Relaxed point defects in SrBaGeSi3 (Pnma)

Each is one defect in a periodic cell, named by the atoms that it adds and removes. Nearby atoms may have rearranged, and its site needn't be the most stable one. Unless it was free, the lattice is the bulk crystal's, which may come from another functional.

One Sr vacancy (Ba16Ge16Si48Sr15, charge -2), relaxed in r2SCAN:
95
Lattice="-8.8011 0 11.3749 -8.8011 0 -11.3749 -8.8011 -13.3147 0" pbc="T T T"
Si -15.808 -10.454 -9.735
Sr -13.307 -8.307 -9.069
Sr -8.886 -1.651 -7.973
Si -20.211 -12.838 -7.338
Si -11.42 -6.182 -7.318
Si -11.416 -3.784 -7.331
Ba -14.581 -4.96 -6.787
Ba -14.674 -11.644 -6.676
Ge -9.355 -4.984 -6.662
Ge -18.167 -11.644 -6.5
Si -14.94 -8.264 -6.136
Si -6.137 -1.723 -6.14
Si -20.249 -11.649 -5.254
Si -11.422 -4.974 -5.264
Ge -17.002 -8.327 -4.731
Ge -8.201 -1.652 -4.736
Ba -11.828 -8.317 -4.619
Ba -11.78 -1.622 -4.615
Si -14.945 -9.456 -4.067
Si -14.952 -7.051 -4.095
Si -6.149 -2.93 -4.094
Si -6.142 -0.526 -4.074
Si -14.971 -2.854 -4.042
Sr -17.51 -5.009 -3.404
Sr -8.709 -4.973 -3.404
Sr -21.891 -11.65 -2.308
Sr -13.171 -11.65 -2.301
Sr -13.116 -4.997 -2.3
Si -19.467 -9.516 -1.618
Si -10.593 -9.523 -1.635
Si -19.413 -7.115 -1.627
Si -10.588 -7.127 -1.645
Si -10.609 -2.868 -1.625
Si -10.665 -0.467 -1.62
Si -1.79 -0.46 -1.638
Ba -16.295 -8.415 -1.168
Ba -7.49 -1.564 -1.171
Ba -7.424 -8.309 -1.069
Ba -16.224 -1.666 -1.07
Ge -12.655 -8.318 -0.965
Ge -3.852 -1.664 -0.967
Ge -21.49 -8.254 -0.925
Ge -12.687 -1.733 -0.922
Si -24.622 -11.651 -0.427
Si -15.806 -11.651 -0.399
Si -15.839 -5.041 -0.445
Si -7.038 -4.949 -0.445
Si -19.411 -8.296 0.441
Si -10.577 -8.317 0.424
Si -10.607 -1.684 0.441
Si -1.775 -1.663 0.422
Ge -22.549 -11.65 0.961
Ba -18.965 -11.654 1.049
Ge -13.742 -11.648 1.011
Ge -13.778 -5.028 0.955
Ge -4.975 -4.955 0.956
Ba -10.177 -11.651 1.104
Ba -19.001 -5.002 1.07
Ba -10.2 -4.986 1.068
Si -24.61 -12.845 1.643
Si -15.842 -6.234 1.615
Si -7.036 -6.155 1.619
Si -15.838 -3.831 1.617
Si -7.042 -3.752 1.612
Si -15.805 -12.845 1.669
Si -15.806 -10.455 1.667
Sr -13.29 -8.356 2.296
Sr -13.306 -1.678 2.306
Sr -4.488 -1.63 2.296
Sr -17.699 -8.336 3.391
Sr -8.885 -8.341 3.401
Sr -8.897 -1.652 3.389
Si -20.242 -12.844 4.049
Si -20.244 -10.455 4.046
Si -11.416 -10.461 4.035
Si -11.415 -6.2 4.047
Si -11.419 -3.802 4.053
Ba -14.535 -11.646 4.622
Ba -14.583 -5.016 4.589
Ge -18.173 -11.649 4.716
Ge -9.354 -5.002 4.714
Si -14.972 -8.327 5.27
Si -6.17 -1.66 5.27
Si -20.242 -11.647 6.113
Si -11.423 -5.005 6.11
Ge -17.047 -8.3 6.653
Ge -8.244 -1.679 6.653
Ba -11.779 -8.369 6.76
Ba -11.827 -1.674 6.756
Si -14.995 -9.522 7.331
Si -14.972 -7.129 7.331
Si -6.192 -0.46 7.328
Sr -17.523 -11.649 7.981
Sr -13.118 -4.988 9.076
Si -10.588 -2.857 9.732
